Relaxed point defects in TiTaC2 (I41/amd)

Each is one defect in a periodic cell, named by the atoms that it adds and removes. Nearby atoms may have rearranged, and its site needn't be the most stable one. Unless it was free, the lattice is the bulk crystal's, which may come from another functional.

Cu in place of one Ti atom (C40CuTa20Ti19), relaxed in r2SCAN:
80
Lattice="-8.7942 4.3971 0 -4.3971 -8.7942 0 4.3971 0 8.8089" pbc="T T T"
Ta -6.561 -6.621 0.008
C -4.396 -6.531 0.017
Ti -4.382 -4.361 0.007
Ta -11.01 -2.219 0.004
C -8.791 -2.205 0.014
Ta -6.593 -2.196 0.006
C -4.397 -2.192 0.021
Ta -2.173 -2.171 0.011
Ti -8.802 -0.036 0.007
Ti -4.432 0.011 0.005
C -8.798 2.137 0.02
Ta -6.631 2.217 0.008
C -4.396 2.198 0.019
C -6.584 -6.599 2.218
Ti -4.392 -6.619 2.193
C -2.204 -6.6 2.216
Ta -11.024 -4.403 2.177
C -8.79 -4.401 2.185
Ta -6.573 -4.404 2.195
C -4.392 -4.391 2.193
Ta -2.199 -4.396 2.197
Ti -8.8 -2.207 2.191
C -6.594 -2.199 2.221
Ti -4.388 -2.181 2.203
C -2.193 -2.194 2.223
Ti -0.006 -2.178 2.193
C -8.795 -0.008 2.194
Ta -6.608 0.008 2.204
C -4.401 0.005 2.197
Ta -2.17 0.001 2.186
C -6.605 2.201 2.219
Ti -4.396 2.193 2.182
C -0.002 -0.003 2.26
C -4.394 -6.595 4.403
Ti -2.196 -6.606 4.404
Ta -8.795 -4.4 4.368
C -6.591 -4.398 4.412
Ta -4.391 -4.401 4.407
C -2.195 -4.397 4.422
Ta -0.001 -4.393 4.406
C -8.793 -2.198 4.389
Ti -6.599 -2.201 4.405
C -4.395 -2.197 4.393
Ti -2.191 -2.191 4.404
C 0.001 -2.198 4.405
C -6.595 0.001 4.423
Ta -4.394 0.005 4.404
C -2.198 0.004 4.429
C 2.199 0.001 4.418
Ti -6.595 2.209 4.406
C -4.396 2.198 4.39
Ti -2.196 2.196 4.405
Ta 0.003 0.004 4.451
C -8.795 -4.399 6.543
Ta -4.393 -6.592 6.63
C -2.19 -6.599 6.6
Ta 0.002 -6.606 6.622
Ti -6.609 -4.403 6.619
C -4.39 -4.399 6.62
Ti -2.183 -4.401 6.614
C 0.006 -4.393 6.621
C -6.596 -2.206 6.594
Ta -4.4 -2.21 6.608
C -2.198 -2.2 6.596
Ta 0.008 -2.189 6.621
Ti -6.592 0.003 6.623
C -4.399 -0.003 6.621
Ti -2.215 0.007 6.622
C -0.004 0.004 6.637
Ti 2.222 0 6.64
C -6.59 2.205 6.602
Ta -4.401 2.214 6.633
C -2.204 2.206 6.6
Cu -8.667 -4.281 8.609
C -6.534 -4.4 8.8
Ti -4.362 -4.405 8.801
C -2.193 -4.396 8.796
C -6.592 -0.001 8.797
C -2.204 -0.002 8.8
C 2.146 -0.001 8.808

Cu in place of one Ta atom (C40CuTa19Ti20), relaxed in r2SCAN:
80
Lattice="-8.7942 4.3971 0 -4.3971 -8.7942 0 4.3971 0 8.8089" pbc="T T T"
Ta -6.593 -6.607 0.002
C -4.395 -6.594 0.004
Ti -8.792 -4.402 0.005
Ta -10.999 -2.205 0.003
C -8.793 -2.2 0.014
C -4.394 -2.196 0.017
Ta -2.197 -2.184 0.002
Ti -8.795 0.007 -0.001
Ti -4.388 0.006 0.045
C -8.793 2.198 0.004
Ta -6.594 2.2 0.002
C -4.394 2.201 0.019
C 0.001 -0.001 2.122
C -6.58 -6.6 2.222
Ti -4.392 -6.629 2.22
C -2.206 -6.603 2.218
Ta -11.037 -4.401 2.23
C -8.789 -4.401 2.186
Ta -6.571 -4.404 2.201
C -4.392 -4.389 2.187
Ta -2.196 -4.395 2.21
Ti -8.8 -2.222 2.202
C -6.594 -2.199 2.213
Ti -4.385 -2.178 2.217
C -2.187 -2.191 2.222
Ti -0.003 -2.166 2.226
C -8.797 -0.006 2.188
Ta -6.617 0.007 2.21
C -4.399 0.005 2.197
Ta -2.15 0.002 2.246
C -6.609 2.204 2.221
Ti -4.395 2.203 2.227
Ti -2.23 -6.637 4.399
C -4.394 -6.544 4.394
C -10.946 -4.4 4.408
Ta -8.763 -4.412 4.402
C -6.589 -4.394 4.415
Ta -4.375 -4.366 4.402
C -2.197 -4.398 4.419
C -8.79 -2.206 4.388
Ti -6.592 -2.198 4.404
C -4.397 -2.192 4.393
Ti -2.161 -2.151 4.404
C -0.002 -2.248 4.397
Ta -8.81 -0.035 4.399
C -6.6 -0.004 4.419
Ta -4.428 0.02 4.416
C -2.24 -0.001 4.409
Ti -6.648 2.233 4.401
C -4.395 2.199 4.388
Ti -2.143 2.165 4.399
Cu 0.092 0.098 4.536
Ta -4.393 -6.63 6.58
C -2.203 -6.606 6.586
C -8.786 -4.4 6.612
Ti -6.567 -4.403 6.597
C -4.391 -4.393 6.619
Ti -2.198 -4.396 6.594
C -0.001 -4.399 6.618
Ta -8.8 -2.214 6.597
C -6.593 -2.198 6.595
Ta -4.389 -2.177 6.609
C -2.192 -2.185 6.589
Ta -0.001 -2.162 6.571
C 2.191 -2.189 6.586
Ti -6.618 0.008 6.606
C -4.401 0.004 6.623
Ti -2.161 0.003 6.584
Ti 2.166 -0.004 6.577
Ta -4.395 2.195 6.586
C -2.187 2.19 6.587
C 0.001 0 6.687
Ti -8.795 -4.403 8.764
C -6.591 -4.4 8.79
C -2.195 -4.396 8.793
Ti 0.003 -4.393 8.805
Ta -2.187 -2.192 8.807
C -6.597 0.002 8.794
C -2.199 0.002 8.803
C 2.202 0.001 8.798

Cu in place of one C atom (C39CuTa20Ti20), relaxed in r2SCAN:
80
Lattice="-8.7942 4.3971 0 -4.3971 -8.7942 0 4.3971 0 8.8089" pbc="T T T"
Ta -6.577 -6.615 0.019
C -4.396 -6.591 0.012
Ta -11.004 -2.217 0.017
C -8.788 -2.195 0.013
Ta -6.595 -2.197 0.004
C -4.404 -2.203 0.016
Ta -2.192 -2.18 0.017
C -8.793 2.195 0.012
Ta -6.61 2.217 0.018
C -4.397 2.2 0.011
Cu -0.001 0 2.112
C -6.599 -6.596 2.22
Ti -4.393 -6.427 2.206
Ta -10.803 -4.397 2.205
C -8.758 -4.397 2.185
Ta -6.607 -4.395 2.207
C -4.393 -4.38 2.193
Ta -2.198 -4.397 2.205
C -10.982 -2.198 2.221
Ti -8.78 -2.171 2.208
C -6.595 -2.198 2.219
Ti -4.411 -2.226 2.208
C -2.21 -2.199 2.219
C -8.798 -0.017 2.192
Ta -6.584 -0.002 2.205
C -4.433 0 2.192
Ta -2.389 -0.001 2.206
Ti -8.799 2.03 2.207
C -6.593 2.199 2.22
Ti -4.397 2.199 2.207
C -2.194 -8.79 4.422
C -4.399 -6.595 4.392
Ti -2.206 -6.612 4.39
Ta -8.78 -4.402 4.433
C -6.59 -4.39 4.424
Ta -4.396 -4.4 4.433
C -2.199 -4.395 4.427
Ta 0 -4.397 4.43
C -8.785 -2.196 4.391
Ti -6.594 -2.199 4.406
C -4.405 -2.199 4.397
Ti -2.189 -2.182 4.392
C 0 -2.201 4.393
C -6.6 -0.006 4.427
Ta -4.413 0.005 4.439
C -2.206 -0.004 4.427
Ti -6.614 2.217 4.388
C -4.397 2.197 4.394
Ti -2.184 2.179 4.388
Ta -0.002 0.003 4.554
Ta -4.391 -6.576 6.611
C -2.197 -6.588 6.595
Ta 0.004 -6.571 6.598
C -8.792 -4.398 6.592
Ti -6.577 -4.401 6.597
C -4.392 -4.394 6.627
Ti -2.202 -4.398 6.613
C 0 -4.397 6.628
C -6.592 -2.194 6.594
Ta -4.398 -2.198 6.609
C -2.202 -2.202 6.598
Ta -0.002 -2.223 6.613
Ti -6.592 0 6.609
C -4.401 -0.003 6.63
Ti -2.217 0.005 6.616
C -0.003 0.001 6.643
Ti 2.199 0.001 6.602
C -6.598 2.19 6.596
Ta -4.404 2.179 6.598
C -2.198 2.198 6.595
Ti -8.792 -4.4 8.597
C -6.584 -4.394 8.786
Ti -4.382 -4.404 8.776
C -2.196 -4.393 8.792
Ti 0.002 -4.397 8.786
C -6.596 -0.001 8.793
Ti -4.4 0.003 8.783
C -2.2 -0.004 8.793
Ti -0.014 0.007 8.775
C 2.188 -0.003 8.788
